Relaxed structures from a DFT study of these cases:
- (1,3-cyclohexadiene)(p-cymene)ruthenium adsorbed on amorphous Al2O3 with 7.2 OH per nm²
- the reaction O-H* + Ru(cymene)(chd) → O-Ru(cymene)(chd·H)* (Ru(cymene)(chd) = (1,3-cyclohexadiene)(p-cymene)ruthenium) on amorphous Al2O3 with 7.2 OH per nm²
- the reaction Ru(cymene)(chd) → Ru(cymene)* + chd (Ru(cymene)(chd) = (1,3-cyclohexadiene)(p-cymene)ruthenium) on amorphous Al2O3 with 7.2 OH per nm²
- the reaction O-H* + Ru(cymene)(chd) → O-Ru(chd)(cymene·H)* (Ru(cymene)(chd) = (1,3-cyclohexadiene)(p-cymene)ruthenium) on amorphous Al2O3 with 7.2 OH per nm²

They can include metastable forms and reference structures, such as a clean host or a free molecule. Learned potentials proposed many of the starting structures, and made any amorphous part.

A slab (Al36C16H36O61Ru), relaxed in r2SCAN+rVV10 with the first 52 atoms held:
150
Lattice="10.3634 0 0 -0.0736 10.699 0 0 0 35" pbc="T T F"
H 0.559 4.656 6
H 9.607 0.713 6.198
H 5.632 10.403 6.731
O 0.467 5.129 6.828
O 9.748 10.666 6.761
H 9.216 6.821 7.071
O 5.081 10.394 7.52
H 5.85 3.325 7.611
H 1.074 0.032 7.696
O 8.667 6.339 7.703
O 9.895 2.857 7.856
O 7.309 9.059 7.923
O 7.394 1.112 8.008
O 5.21 2.731 8.013
O 2.407 3.369 8.13
Al 9.449 4.684 8.081
Al 1.776 5.05 8.104
O 2.843 6.349 8.106
Al 8.641 10.293 8.097
O 1.708 0.529 8.281
Al 1.059 2.227 8.485
Al 5.694 1.061 8.626
O 7.882 4.029 8.639
O 9.609 8.793 8.656
Al 8.473 2.212 8.85
Al 5.698 9.097 8.78
Al 8.071 7.672 8.858
O 3.776 9.044 9.201
Al 3.864 3.176 9.336
O 0.419 4.942 9.326
O 9.387 0.712 9.424
Al 3.141 7.388 9.432
O 4.031 1.361 9.509
O 6.329 7.542 9.528
Al 2.936 10.63 9.5
O 5.972 10.427 9.972
Al 6.879 4.149 10.114
O 0.801 2.328 10.245
O 5.134 4.168 10.174
Al 10.305 8.272 10.16
O 1.593 7.613 10.329
O 9.011 7.104 10.36
O 7.605 2.534 10.503
O 2.728 4.054 10.619
Al 0.226 0.58 10.739
O 4.096 6.629 10.674
Al 0.954 4.024 10.782
O 1.936 10.629 10.955
O 7.274 5.504 11.122
Al 5.875 6.843 11.183
O 9.971 9.604 11.252
Al 4.009 4.947 11.604
Al 5.908 10.12 11.639
Al 8.887 5.927 11.705
O 10.066 4.559 11.964
Al 8.01 1.815 12.092
Al 1.985 7.288 12.075
O 9.732 1.327 12.186
O 6.371 8.441 12.191
O 2.454 5.657 12.546
O 4.401 10.536 12.463
O 6.912 0.532 12.585
O 5.24 5.968 12.618
O 0.284 7.464 12.707
Al 2.563 10.414 12.733
O 4.465 3.615 12.821
Al 10.076 9.165 12.907
O 2.765 8.52 13.06
O 2.252 1.497 13.207
O 7.601 3.117 13.188
O 8.618 5.931 13.521
O 0.882 10.243 13.544
Al 0.373 1.231 13.69
Al 3.464 2.554 13.802
Al 5.994 3.349 13.791
Al 9.69 4.363 13.835
Al 7.045 8.513 13.872
Al 5.273 0.236 14.035
O 8.797 8.633 13.969
Al 2.238 5.415 14.275
Al 5.134 6.143 14.32
O 0.182 2.882 14.377
O 5.045 1.92 14.467
Al 9.957 7.07 14.47
O 0.541 5.535 14.561
O 3.549 10.235 14.748
O 9.312 0.836 14.836
H 1.566 3.348 14.79
O 2.525 3.731 14.768
O 6.49 7.144 14.808
O 6.506 9.972 14.802
O 6.033 4.718 14.936
O 3.49 6.54 14.855
Al 2.861 8.381 14.911
Al 7.645 5.634 15.107
O 1.023 8.055 15.236
O 8.642 4.154 15.385
H 3.281 0.041 15.526
Al 9.198 2.475 15.697
Al 7.955 10.662 15.651
O 8.854 6.769 15.952
H 0.902 8.22 16.178
H 8.541 7.614 16.34
O 7.632 1.598 16.366
O 3.331 8.554 16.595
H 3.586 4.618 16.706
H 4.741 2.433 16.761
O 8.374 9.434 16.812
O 10.306 2.307 17.091
H 3.467 7.741 17.081
H 7.145 1.786 17.179
Ru 2.018 1.888 17.288
H 4.078 10.679 17.442
H 9.028 9.666 17.474
C 4.051 2.193 17.563
H 1.252 4.88 17.561
H 2.119 6.42 17.608
C 3.404 4.662 17.782
C 3.714 0.86 17.905
H 9.913 2.171 17.965
C 2.091 5.409 18.021
H 4.674 6.421 18.048
H 5.534 4.888 18.136
C 3.3 3.228 18.259
H 2.063 9.434 18.326
H 8.196 3.958 18.427
C 4.601 5.389 18.404
C 2.659 0.732 18.912
H 1.881 5.499 19.091
C 2.028 10.068 19.213
H 5.777 2.941 19.302
C 6.82 2.683 19.441
H 6.437 0.609 19.484
C 7.183 1.395 19.542
C 7.86 3.768 19.461
H 4.533 5.424 19.495
H 8.878 -0.001 19.613
H 0.997 10.138 19.574
C 8.584 1.038 19.725
C 2.985 2.983 19.673
H 7.428 4.712 19.802
C 2.673 1.715 20.003
H 2.611 9.569 19.999
C 9.484 1.964 20.095
H 9.895 4.066 20.142
H 0.154 1.694 20.283
C 9.061 3.385 20.327
H 3.009 3.786 20.404
H 2.442 1.415 21.023
H 8.805 3.494 21.392
